Relaxed structures: F-43m CuBr(110) on F-43m InP(110)

1 cell of CuBr(110) on 1 of InP(110), with [1-10] along [1-10]; the film is strained by +4.7% and +4.7% in the plane and −5.1% along its normal. The learned potential PET-MAD placed the film on the substrate, for up to three pairs of terminations. DFT then relaxed up to 6 Å on each side of the interface, with the rest of the substrate held and the rest of the film rigid, and the same atoms of each slab alone.

The interface (12 Br, 12 Cu, 11 In and 11 P atoms), relaxed in r2SCAN+rVV10:
46
Lattice="4.162 0 0 0 5.886 0 0 0 57.6" pbc="T T F"
P 2.079 4.235 6.902
In 4.16 5.468 7.563
In 2.084 2.93 9.123
P 0.002 1.466 9.223
P 2.082 4.383 11.257
In 0.002 5.865 11.317
P 0 1.472 13.363
In 2.081 2.943 13.363
In 0 0 15.444
P 2.081 4.415 15.444
P 0 1.472 17.525
In 2.081 2.943 17.525
In 0 0 19.606
P 2.081 4.415 19.606
P 0 1.472 21.687
In 2.081 2.943 21.687
P 2.076 4.407 23.774
In 4.157 5.881 23.758
P 4.151 1.483 25.838
In 2.07 2.958 25.885
In 4.146 5.692 27.727
P 2.065 4.312 28.037
Cu 2.055 2.961 29.747
Br 4.134 1.45 30.023
Br 2.029 4.323 31.886
Cu 4.111 5.638 31.857
Br 4.085 1.388 33.745
Cu 2.002 2.701 33.77
Br 1.993 4.332 35.638
Cu 4.078 5.677 35.637
Br 4.074 1.389 37.524
Cu 1.997 2.734 37.523
Br 1.993 4.332 39.41
Cu 4.078 5.677 39.409
Br 4.074 1.389 41.297
Cu 1.997 2.734 41.296
Br 1.993 4.332 43.183
Cu 4.078 5.677 43.182
Br 4.074 1.389 45.069
Cu 1.997 2.734 45.068
Br 2.001 4.463 46.838
Cu 4.018 5.787 47.201
Br 0.285 1.679 48.801
Cu 2.721 3.308 48.886
Cu 3.972 5.381 49.752
Br 1.915 4.617 50.717

The strained slab of F-43m CuBr(110) alone (12 Br and 12 Cu atoms), relaxed in r2SCAN+rVV10:
24
Lattice="4.162 0 0 0 5.886 0 0 0 34.56" pbc="T T F"
Br 4.016 1.667 6.919
Cu 1.909 2.431 7.885
Cu 0.65 0.362 8.754
Br 2.377 4.619 8.828
Cu 1.934 2.846 10.428
Br 4.08 1.523 10.792
Br 1.98 4.335 12.561
Cu 4.065 5.679 12.56
Br 4.061 1.392 14.448
Cu 1.984 2.736 14.447
Br 1.98 4.335 16.334
Cu 4.065 5.679 16.333
Br 4.061 1.392 18.22
Cu 1.984 2.736 18.219
Br 1.98 4.335 20.107
Cu 4.065 5.679 20.106
Br 4.061 1.392 21.993
Cu 1.984 2.736 21.992
Br 1.988 4.466 23.762
Cu 4.005 5.79 24.125
Br 0.272 1.682 25.725
Cu 2.708 3.311 25.81
Cu 3.959 5.384 26.675
Br 1.902 4.62 27.641
